Relaxed point defects in ScAl3N4 (Cm)

Each is one defect in a periodic cell, named by the atoms that it adds and removes. Nearby atoms may have rearranged, and its site needn't be the most stable one. Unless it was free, the lattice is the bulk crystal's, which may come from another functional.

One interstitial Au atom (Al24AuN32Sc8, net moment 1 μB), relaxed in r2SCAN with the lattice free:
65
Lattice="2.7172 -6.4356 -4.9009 -2.7168 -6.4358 4.9013 -0.9682 -0.0007 -19.7106" pbc="T T T"
N 0.42 -6.437 -21.169
N -1.029 -11.183 -18.489
N -0.88 -8.041 -18.506
N -0.88 -4.834 -18.506
N -1.029 -1.692 -18.489
N 1.815 -6.437 -18.206
Al 0.834 -8.039 -17.659
Al 0.834 -4.836 -17.659
N -2.291 -6.438 -16.439
N -2.223 -9.616 -16.253
N -2.223 -3.259 -16.253
N 0.353 -8.027 -15.795
N 0.353 -4.848 -15.795
Al -0.666 -6.437 -15.45
Al -0.597 -9.618 -15.243
Al -0.597 -3.257 -15.243
Sc -3.577 -6.438 -14.748
N -1.59 -6.437 -13.839
N -0.922 -9.648 -13.286
N -0.922 -3.226 -13.286
Al -2.075 -8.15 -12.791
Al -2.075 -4.726 -12.792
Au -0.438 -6.439 -12.134
Al 1.838 -6.436 -11.858
N 1.174 -8.174 -11.219
N 1.175 -4.7 -11.219
N -2.453 -8.082 -10.861
N -2.453 -4.794 -10.861
Al -3.339 -6.438 -10.361
Sc -0.522 -11.278 -9.852
Sc -0.503 -8.012 -9.906
Sc -0.503 -4.862 -9.906
Sc -0.522 -1.595 -9.852
N -0.404 -9.648 -8.651
N -0.403 -3.226 -8.652
N -0.369 -6.437 -8.606
Al 1.34 -6.437 -7.755
Al -1.839 -9.631 -7.44
Al -1.849 -6.437 -7.443
Al -1.84 -3.243 -7.441
N -1.735 -8.035 -6.397
N -1.735 -4.839 -6.397
N 0.887 -9.608 -5.927
N 0.883 -6.437 -5.896
N 0.887 -3.265 -5.927
Al -0.057 -8.019 -5.413
Al -0.057 -4.855 -5.413
Al -0.019 -11.109 -5.265
Al -0.02 -1.765 -5.265
N -2.898 -6.437 -3.735
N -0.41 -11.233 -3.417
N -0.39 -8.083 -3.447
N -0.39 -4.791 -3.447
N -0.411 -1.641 -3.418
Al -1.196 -6.437 -2.971
Al -1.426 -9.653 -2.898
Al -1.426 -3.221 -2.898
Al 1.299 -8.088 -2.465
Al 1.299 -4.786 -2.465
N -1.959 -6.437 -1.046
Sc -0.024 -9.647 -0.03
Sc -0.074 -6.437 0.002
Sc -0.023 -3.227 -0.03
Al -1.39 -8.061 2.385
Al -1.39 -4.813 2.385
